Relaxed structures: F-43m Li2AgSb(100) on P42/mnm SnO2(110)

2 cells of Li2AgSb(100) on 2 of SnO2(110), with [001] along [001]; the film is strained by +2.1% and −2.6% in the plane and +0.6% along its normal. The learned potential PET-MAD placed the film on the substrate, for up to three pairs of terminations. DFT then relaxed up to 6 Å on each side of the interface, with the rest of the substrate held and the rest of the film rigid, and the same atoms of each slab alone.

The interface (14 Ag, 28 Li, 48 O, 14 Sb and 24 Sn atoms), relaxed in r2SCAN+rVV10:
128
Lattice="6.4097 0 0 0 6.7203 0 0 0 57.6" pbc="T T F"
O 3.204 0 7.115
O 6.409 0 7.115
O 1.602 2.111 8.288
O 4.807 2.111 8.288
O 1.602 4.6 8.285
O 4.806 4.6 8.285
Sn 1.602 6.716 8.28
Sn 4.807 6.716 8.28
Sn 3.204 3.356 8.55
Sn 6.409 3.356 8.55
O 0.001 6.716 9.728
O 3.206 6.716 9.728
O -0.001 3.359 10.543
O 3.204 3.359 10.543
O 1.603 1.313 11.821
O 4.807 1.313 11.821
O 1.602 5.403 11.822
O 4.807 5.403 11.822
Sn 0 6.718 11.774
Sn 3.205 6.718 11.774
Sn 1.602 3.358 11.863
Sn 4.807 3.358 11.863
O 0 3.36 13.12
O 3.205 3.36 13.12
O 0 0 13.868
O 3.205 0 13.868
Sn 1.602 0 15.174
Sn 4.807 0 15.174
O 1.602 2.054 15.174
O 4.807 2.054 15.174
Sn 0 3.36 15.174
Sn 3.205 3.36 15.174
O 1.602 4.666 15.174
O 4.807 4.666 15.174
O 0 0 16.48
O 3.205 0 16.48
O 0 3.36 17.228
O 3.205 3.36 17.228
Sn 0 0 18.534
Sn 3.205 0 18.534
O 1.602 1.306 18.534
O 4.807 1.306 18.534
Sn 1.602 3.36 18.534
Sn 4.807 3.36 18.534
O 1.602 5.414 18.534
O 4.807 5.414 18.534
O 0 3.36 19.84
O 3.205 3.36 19.84
O 0 0 20.588
O 3.205 0 20.588
O 1.595 2.048 21.91
O 4.812 2.048 21.909
Sn 3.204 3.353 21.881
Sn 6.406 3.369 21.872
O 1.609 4.668 21.885
O 4.797 4.665 21.872
Sn 1.635 6.718 21.901
Sn 4.782 6.715 21.879
O 6.399 6.667 23.131
O 3.236 6.711 23.311
O 3.192 3.372 23.916
O 6.377 3.447 23.918
Sn 0.036 6.706 25.083
O 1.516 1.336 25.193
Sn 1.551 3.362 25.249
Sn 4.778 3.393 25.216
O 1.539 5.417 25.427
Sn 3.213 0.085 25.546
O 4.979 1.344 25.461
O 4.941 5.438 25.566
O 3.165 3.453 26.493
O 6.379 3.36 26.616
Li 5.697 1.826 27.469
Li 5.536 4.789 27.524
Li 2.47 4.781 27.624
Ag 2.889 0.933 28.191
Sb 0.618 6.457 29.237
Sb 4.112 3.018 29.514
Li 0.568 3.435 29.795
Ag 2.664 5.086 30.572
Li 2.426 1.254 30.953
Ag 5.654 1.324 31.114
Li 0.523 5.877 32.124
Li 4.158 3.348 32.316
Sb 0.882 3.042 32.655
Sb 4.04 6.352 32.67
Ag 2.444 1.33 34.26
Li 5.649 1.33 34.26
Li 2.444 4.691 34.26
Ag 5.649 4.691 34.26
Li 0.842 3.01 35.916
Sb 4.046 3.01 35.916
Sb 0.842 6.371 35.916
Li 4.046 6.371 35.916
Li 2.444 1.33 37.572
Ag 5.649 1.33 37.572
Ag 2.444 4.691 37.572
Li 5.649 4.691 37.572
Sb 0.842 3.01 39.227
Li 4.046 3.01 39.227
Li 0.842 6.371 39.227
Sb 4.046 6.371 39.227
Ag 2.444 1.33 40.883
Li 5.649 1.33 40.883
Li 2.444 4.691 40.883
Ag 5.649 4.691 40.883
Li 0.842 3.01 42.539
Sb 4.046 3.01 42.539
Sb 0.842 6.371 42.539
Li 4.046 6.371 42.539
Li 2.444 1.33 44.194
Ag 5.649 1.33 44.194
Ag 2.444 4.691 44.194
Li 5.649 4.691 44.194
Sb 0.854 3.009 45.816
Li 4.018 3.001 45.842
Li 0.871 6.375 45.842
Sb 4.031 6.377 45.815
Li 5.647 1.332 47.339
Li 2.444 4.689 47.445
Ag 5.644 4.687 47.428
Ag 2.442 1.33 47.564
Li 0.634 2.943 48.986
Li 4.252 6.434 48.983
Sb 4.213 2.887 49.26
Sb 0.665 6.498 49.254
Ag 2.442 4.697 50.022
Li 2.439 1.327 50.596

The strained slab of F-43m Li2AgSb(100) alone (14 Ag, 28 Li and 14 Sb atoms), relaxed in r2SCAN+rVV10:
56
Lattice="6.4097 0 0 0 6.7203 0 0 0 35.84" pbc="T T F"
Li 2.385 4.608 6.53
Li 5.678 1.347 6.615
Ag 2.387 1.359 7.108
Sb 4.156 3.146 7.9
Sb 0.707 6.2 7.891
Li 0.414 3.461 8.512
Li 4.421 5.91 8.461
Ag 5.629 1.311 9.67
Ag 2.437 4.678 9.705
Li 2.424 1.303 9.757
Li 0.569 6.069 11.044
Li 4.268 3.249 11.071
Sb 0.817 3.005 11.3
Sb 4.045 6.342 11.301
Ag 2.432 1.314 12.925
Li 5.636 1.314 12.925
Li 2.432 4.674 12.925
Ag 5.636 4.674 12.925
Li 0.829 2.994 14.581
Sb 4.034 2.994 14.581
Sb 0.829 6.354 14.581
Li 4.034 6.354 14.581
Li 2.432 1.314 16.236
Ag 5.636 1.314 16.236
Ag 2.432 4.674 16.236
Li 5.636 4.674 16.236
Sb 0.829 2.994 17.892
Li 4.034 2.994 17.892
Li 0.829 6.354 17.892
Sb 4.034 6.354 17.892
Ag 2.432 1.314 19.548
Li 5.636 1.314 19.548
Li 2.432 4.674 19.548
Ag 5.636 4.674 19.548
Li 0.829 2.994 21.203
Sb 4.034 2.994 21.203
Sb 0.829 6.354 21.203
Li 4.034 6.354 21.203
Li 2.432 1.314 22.859
Ag 5.636 1.314 22.859
Ag 2.432 4.674 22.859
Li 5.636 4.674 22.859
Sb 0.842 2.992 24.48
Li 4.005 2.985 24.506
Li 0.858 6.358 24.506
Sb 4.019 6.36 24.48
Li 5.635 1.316 26.004
Li 2.432 4.672 26.109
Ag 5.632 4.671 26.093
Ag 2.429 1.313 26.229
Li 4.239 6.417 27.648
Li 0.622 2.926 27.651
Sb 4.201 2.87 27.924
Sb 0.652 6.481 27.919
Ag 2.429 4.68 28.686
Li 2.427 1.31 29.261
